Relaxed structures: Ag(111) on NaF(110) (rock salt structure)

The metal film is strained to fit the substrate, and the learned potential PET-MAD placed it. DFT then relaxed the substrate's upper half and the film's two nearest planes, with the rest of the film rigid.

The interface (40 Ag, 30 F and 30 Na atoms), relaxed in r2SCAN+rVV10:
100
Lattice="3.2319 4.5707 0 -9.6958 9.1413 0 0 0 28.7552" pbc="T T F"
F -0.001 2.282 5.5
Na -3.231 4.567 5.534
Na 0.001 4.567 5.534
F -6.464 6.853 5.5
F -3.232 6.853 5.5
F 0 6.853 5.5
Na -6.463 9.138 5.534
Na -3.231 9.138 5.534
F -6.464 11.424 5.5
Na -6.463 13.709 5.534
Na -1.616 2.283 7.053
Na 1.616 2.283 7.053
F -1.615 4.569 7.065
F 1.617 4.569 7.065
Na -4.848 6.854 7.053
Na -1.616 6.854 7.053
F -8.079 9.139 7.065
F -4.847 9.139 7.065
F -1.615 9.139 7.065
Na -4.848 11.424 7.053
Na 0 0 8.72
F 0 2.285 8.72
Na -3.232 4.571 8.72
Na 0 4.571 8.72
F -6.464 6.856 8.72
F -3.232 6.856 8.72
F 0 6.856 8.72
Na -6.464 9.141 8.72
Na -3.232 9.141 8.72
F -6.464 11.427 8.72
Na -1.613 2.291 10.327
Na 1.613 2.285 10.328
F -4.846 4.575 10.344
F -1.61 4.577 10.347
F 1.616 4.574 10.346
Na -4.851 6.857 10.325
Na -1.612 6.864 10.325
F -8.088 9.14 10.347
F -4.855 9.14 10.346
Na -4.855 11.423 10.326
F 0.002 2.293 11.976
Na -3.221 4.59 12.009
Na 0.007 4.587 12.007
Na 3.222 4.569 12.006
F -6.482 6.849 11.962
F -3.225 6.868 11.957
F 0.017 6.875 11.967
Na -6.483 9.129 12.009
Na -3.24 9.143 12.014
F -6.481 11.418 11.973
Na -1.607 2.318 13.519
Na 1.607 2.277 13.525
F -4.838 4.599 13.548
Na -4.852 6.852 13.482
Na -1.603 6.901 13.495
Na -4.867 11.392 13.508
F -1.593 4.621 13.571
F 1.615 4.584 13.571
F -8.109 9.112 13.572
F -4.881 9.11 13.563
Ag 1.62 4.658 16.078
Ag -1.324 5.046 16.096
Ag -5.446 8.397 16.142
Ag -8.354 8.85 16.085
Ag -4.203 5.523 16.19
Ag 0.025 2.359 16.296
Ag 0.302 7.326 16.287
Ag -2.594 7.815 16.253
Ag -3.801 10.659 16.283
Ag -6.707 11.113 16.3
Ag -1.589 1.769 18.536
Ag -0.005 4.102 18.499
Ag -2.91 4.507 18.518
Ag -1.304 6.772 18.527
Ag -4.241 7.26 18.503
Ag -7.128 7.79 18.498
Ag -2.568 9.518 18.541
Ag -5.445 10.011 18.544
Ag -8.352 10.474 18.537
Ag -6.793 12.823 18.497
Ag -0.317 0.746 20.825
Ag 1.299 3.031 20.825
Ag -1.609 3.488 20.825
Ag 0.007 5.774 20.825
Ag -2.902 6.231 20.825
Ag -5.811 6.688 20.825
Ag -1.286 8.516 20.825
Ag -4.195 8.973 20.825
Ag -7.104 9.43 20.825
Ag -5.488 11.716 20.825
Ag -0.209 2.422 23.178
Ag 1.407 4.707 23.178
Ag -1.502 5.164 23.178
Ag -4.41 5.621 23.178
Ag 0.114 7.449 23.178
Ag -2.794 7.907 23.178
Ag -5.703 8.364 23.178
Ag -8.612 8.821 23.178
Ag -4.087 10.649 23.178
Ag -6.996 11.106 23.178

The substrate's slab alone (30 F and 30 Na atoms), relaxed in r2SCAN+rVV10:
60
Lattice="3.2319 4.5707 0 -9.6958 9.1413 0 0 0 28.7552" pbc="T T F"
F -0.001 2.282 5.5
Na -3.231 4.567 5.534
Na 0.001 4.567 5.534
F -6.464 6.853 5.5
F -3.232 6.853 5.5
F 0 6.853 5.5
Na -6.463 9.138 5.534
Na -3.231 9.138 5.534
F -6.464 11.424 5.5
Na -6.463 13.709 5.534
Na -1.616 2.283 7.053
Na 1.616 2.283 7.053
F -1.615 4.569 7.065
F 1.617 4.569 7.065
Na -4.848 6.854 7.053
Na -1.616 6.854 7.053
F -8.079 9.139 7.065
F -4.847 9.139 7.065
F -1.615 9.139 7.065
Na -4.848 11.424 7.053
Na 0 0 8.72
F 0 2.285 8.72
Na -3.232 4.571 8.72
Na 0 4.571 8.72
F -6.464 6.856 8.72
F -3.232 6.856 8.72
F 0 6.856 8.72
Na -6.464 9.141 8.72
Na -3.232 9.141 8.72
F -6.464 11.427 8.72
Na -1.616 2.285 10.336
Na 1.616 2.285 10.336
F -4.848 4.571 10.336
F -1.616 4.571 10.336
F 1.616 4.571 10.336
Na -4.848 6.856 10.336
Na -1.616 6.856 10.336
F -8.08 9.141 10.336
F -4.848 9.141 10.336
Na -4.848 11.427 10.336
F -0.002 2.287 11.993
Na -3.233 4.571 12.001
Na -0.002 4.571 12.001
Na 3.23 4.571 12.001
F -6.466 6.857 11.993
F -3.234 6.857 11.993
F -0.003 6.858 11.993
Na -6.465 9.142 12.001
Na -3.233 9.142 12.001
F -6.466 11.428 11.993
Na -1.622 2.284 13.523
Na 1.61 2.284 13.523
F -4.851 4.573 13.549
F -1.619 4.573 13.549
F 1.613 4.573 13.549
Na -4.854 6.855 13.523
Na -1.622 6.855 13.523
F -8.083 9.144 13.549
F -4.851 9.144 13.549
Na -4.854 11.426 13.523

The strained film alone (40 Ag atoms), relaxed in r2SCAN+rVV10:
40
Lattice="3.2319 4.5707 0 -9.6958 9.1413 0 0 0 28.7552" pbc="T T F"
Ag 0.095 2.39 15.935
Ag -2.814 2.847 15.935
Ag 1.711 4.675 15.935
Ag -1.198 5.132 15.935
Ag -4.107 5.589 15.935
Ag -2.491 7.874 15.935
Ag -5.4 8.332 15.935
Ag -8.308 8.789 15.935
Ag -3.784 10.617 15.935
Ag -6.692 11.074 15.935
Ag -1.522 1.796 18.245
Ag 0.094 4.082 18.245
Ag -2.815 4.539 18.245
Ag -1.199 6.824 18.245
Ag -4.108 7.281 18.245
Ag -7.016 7.738 18.245
Ag -2.492 9.566 18.245
Ag -5.4 10.024 18.245
Ag -8.309 10.481 18.245
Ag -6.693 12.766 18.245
Ag -0.229 0.754 20.547
Ag 1.387 3.04 20.547
Ag -1.522 3.497 20.547
Ag 0.094 5.782 20.547
Ag -2.815 6.239 20.547
Ag -5.724 6.696 20.547
Ag -1.199 8.524 20.547
Ag -4.108 8.981 20.547
Ag -7.016 9.438 20.547
Ag -5.4 11.724 20.547
Ag -0.122 2.43 22.9
Ag -3.03 2.887 22.9
Ag 1.494 4.715 22.9
Ag -1.414 5.172 22.9
Ag -4.323 5.63 22.9
Ag -2.707 7.915 22.9
Ag -5.616 8.372 22.9
Ag -8.525 8.829 22.9
Ag -4 10.657 22.9
Ag -6.909 11.114 22.9
